Relaxed structures: R-3m Bi(0001) on R-3m LaCuO2(01-12)

8 cells of Bi(0001) on 6 of LaCuO2(01-12), with [10-10] along [2-1-10]; the film is strained by +0.4% and −2.2% in the plane and +1.5% along its normal. The learned potential PET-MAD placed the film on the substrate, for up to three pairs of terminations. DFT then relaxed up to 6 Å on each side of the interface, with the rest of the substrate held and the rest of the film rigid, and the same atoms of each slab alone.

The interface (Bi48Cu36La36O72), relaxed in r2SCAN+rVV10:
192
Lattice="7.6638 0 0 0 18.1618 0 0 0 43.2" pbc="T T F"
O 0.004 4.649 7.179
O 3.836 4.649 7.179
O 0.004 10.703 7.179
O 3.836 10.703 7.179
O 0.004 16.757 7.179
O 3.836 16.757 7.179
La 1.919 5.849 7.663
La 5.751 5.849 7.663
La 1.919 11.903 7.663
La 5.751 11.903 7.663
La 1.919 17.957 7.663
La 5.751 17.957 7.663
Cu 0.006 2.964 7.755
Cu 3.838 2.964 7.755
Cu 0.006 9.018 7.755
Cu 3.838 9.018 7.755
Cu 0.006 15.072 7.755
Cu 3.838 15.072 7.755
O 0.005 1.242 8.259
O 3.837 1.242 8.259
O 0.005 7.296 8.259
O 3.837 7.296 8.259
O 0.005 13.35 8.259
O 3.837 13.35 8.259
O 1.921 5.856 10.013
O 5.753 5.856 10.013
O 1.921 11.91 10.013
O 5.753 11.91 10.013
O 1.921 17.964 10.013
O 5.753 17.964 10.013
La 0 1.182 10.657
La 3.832 1.182 10.657
Cu 1.92 4.185 10.683
Cu 5.752 4.185 10.683
La 0 7.236 10.657
La 3.832 7.236 10.657
Cu 1.92 10.239 10.683
Cu 5.752 10.239 10.683
La 0 13.29 10.657
La 3.832 13.29 10.657
Cu 1.92 16.293 10.683
Cu 5.752 16.293 10.683
O 1.917 2.508 11.328
O 5.749 2.508 11.328
O 1.917 8.562 11.328
O 5.749 8.562 11.328
O 1.917 14.616 11.328
O 5.749 14.616 11.328
O 0 1.064 13.091
O 3.832 1.064 13.091
O 0 7.118 13.091
O 3.832 7.118 13.091
O 0 13.172 13.091
O 3.832 13.172 13.091
La 1.916 2.416 13.748
La 5.748 2.416 13.748
Cu 0 5.443 13.748
Cu 3.832 5.443 13.748
La 1.916 8.47 13.748
La 5.748 8.47 13.748
Cu 0 11.497 13.748
Cu 3.832 11.497 13.748
La 1.916 14.524 13.748
La 5.748 14.524 13.748
Cu 0 17.551 13.748
Cu 3.832 17.551 13.748
O 0 3.768 14.406
O 3.832 3.768 14.406
O 0 9.822 14.406
O 3.832 9.822 14.406
O 0 15.876 14.406
O 3.832 15.876 14.406
O 1.916 2.276 16.18
O 5.748 2.276 16.18
O 1.916 8.33 16.18
O 5.748 8.33 16.18
O 1.916 14.384 16.18
O 5.748 14.384 16.18
Cu 1.916 0.602 16.837
Cu 5.748 0.602 16.837
La 0 3.628 16.837
La 3.832 3.628 16.837
Cu 1.916 6.655 16.837
Cu 5.748 6.655 16.837
La 0 9.682 16.837
La 3.832 9.682 16.837
Cu 1.916 12.709 16.837
Cu 5.748 12.709 16.837
La 0 15.736 16.837
La 3.832 15.736 16.837
O 1.916 4.981 17.495
O 5.748 4.981 17.495
O 1.916 11.034 17.495
O 5.748 11.034 17.495
O 1.916 17.088 17.495
O 5.748 17.088 17.495
O 0.001 3.484 19.279
O 3.824 3.513 19.264
O 3.833 9.529 19.28
O 7.663 9.57 19.26
O 3.835 15.613 19.268
O 7.662 15.601 19.273
Cu 3.822 1.839 19.883
La 1.911 4.843 19.935
La 5.744 4.827 19.946
Cu 7.658 7.895 19.869
La 1.917 10.891 19.935
La 5.746 10.886 19.94
Cu 3.839 13.943 19.901
Cu 7.658 13.934 19.928
La 1.916 16.935 19.947
La 5.75 16.954 19.931
Cu 0.007 1.824 19.953
Cu 3.832 7.871 19.965
O 3.827 0.173 20.53
O 7.655 6.229 20.51
O 3.835 12.275 20.548
O 0.007 0.155 20.62
O 3.83 6.203 20.639
O 7.661 12.266 20.59
O 1.94 10.823 22.344
O 5.711 16.889 22.345
O 1.846 4.775 22.361
O 5.804 4.768 22.362
O 5.727 10.803 22.37
O 1.958 16.864 22.372
La 3.837 0.23 22.903
Cu 1.858 3.077 22.923
La 7.656 6.302 22.88
Cu 1.962 9.132 22.939
La 3.826 12.271 22.917
Cu 5.746 15.19 22.908
La 7.652 0.058 22.989
Cu 5.798 3.081 22.978
La 3.812 6.098 23.014
Cu 5.697 9.115 22.963
La 7.663 12.238 22.967
Cu 1.925 15.178 22.983
O 1.883 1.375 23.436
O 5.768 13.49 23.413
O 5.793 1.376 23.498
O 1.967 7.435 23.467
O 5.689 7.415 23.513
O 1.906 13.472 23.512
Bi 0.57 15.249 25.933
Bi 4.424 3.826 26.005
Bi 4.393 8.521 25.982
Bi 0.544 1.716 26.134
Bi 0.598 10.626 26.148
Bi 4.401 17.448 26.239
Bi 0.548 6.114 26.297
Bi 4.367 12.975 26.285
Bi 3.125 1.64 27.727
Bi 3.239 6.164 27.666
Bi 7.035 12.991 27.698
Bi 7.043 17.491 27.726
Bi 6.879 3.872 27.839
Bi 6.883 8.444 27.751
Bi 3.136 10.655 27.835
Bi 3.014 15.246 27.787
Bi 5.719 1.613 30.229
Bi 1.891 3.908 30.219
Bi 5.716 6.167 30.241
Bi 1.888 8.431 30.221
Bi 5.723 10.718 30.229
Bi 1.888 12.968 30.236
Bi 5.723 15.255 30.213
Bi 1.885 17.524 30.237
Bi 0.636 1.627 31.85
Bi 4.468 3.898 31.85
Bi 0.636 6.168 31.85
Bi 4.468 8.438 31.85
Bi 0.636 10.708 31.85
Bi 4.468 12.979 31.85
Bi 0.636 15.249 31.85
Bi 4.468 17.519 31.85
Bi 3.235 1.624 34.421
Bi 7.067 3.894 34.421
Bi 3.235 6.165 34.421
Bi 7.067 8.435 34.421
Bi 3.235 10.705 34.421
Bi 7.067 12.975 34.421
Bi 3.235 15.245 34.421
Bi 7.067 17.516 34.421
Bi 5.815 1.623 36.043
Bi 1.983 3.893 36.043
Bi 5.815 6.163 36.043
Bi 1.983 8.433 36.043
Bi 5.815 10.704 36.043
Bi 1.983 12.974 36.043
Bi 5.815 15.244 36.043
Bi 1.983 17.514 36.043

The strained slab of R-3m Bi(0001) alone (Bi48), relaxed in r2SCAN+rVV10:
48
Lattice="7.6638 0 0 0 18.1618 0 0 0 23.04" pbc="T T F"
Bi 0.521 1.627 6.547
Bi 4.353 3.897 6.547
Bi 0.521 6.167 6.547
Bi 4.353 8.437 6.547
Bi 0.521 10.707 6.547
Bi 4.353 12.978 6.547
Bi 0.521 15.248 6.547
Bi 4.353 17.518 6.547
Bi 3.101 1.627 8.181
Bi 6.933 3.897 8.181
Bi 3.101 6.167 8.181
Bi 6.933 8.438 8.181
Bi 3.101 10.708 8.181
Bi 6.933 12.978 8.181
Bi 3.101 15.248 8.181
Bi 6.933 17.518 8.181
Bi 5.701 1.622 10.693
Bi 1.869 3.892 10.693
Bi 5.701 6.162 10.693
Bi 1.869 8.432 10.693
Bi 5.701 10.703 10.693
Bi 1.869 12.973 10.693
Bi 5.701 15.243 10.693
Bi 1.869 17.513 10.693
Bi 0.618 1.622 12.316
Bi 4.45 3.892 12.316
Bi 0.618 6.162 12.316
Bi 4.45 8.433 12.316
Bi 0.618 10.703 12.316
Bi 4.45 12.973 12.316
Bi 0.618 15.243 12.316
Bi 4.45 17.514 12.316
Bi 3.217 1.619 14.887
Bi 7.049 3.889 14.887
Bi 3.217 6.159 14.887
Bi 7.049 8.429 14.887
Bi 3.217 10.7 14.887
Bi 7.049 12.97 14.887
Bi 3.217 15.24 14.887
Bi 7.049 17.51 14.887
Bi 5.797 1.617 16.508
Bi 1.965 3.888 16.508
Bi 5.797 6.158 16.508
Bi 1.965 8.428 16.508
Bi 5.797 10.698 16.508
Bi 1.965 12.968 16.508
Bi 5.797 15.239 16.508
Bi 1.965 17.509 16.508
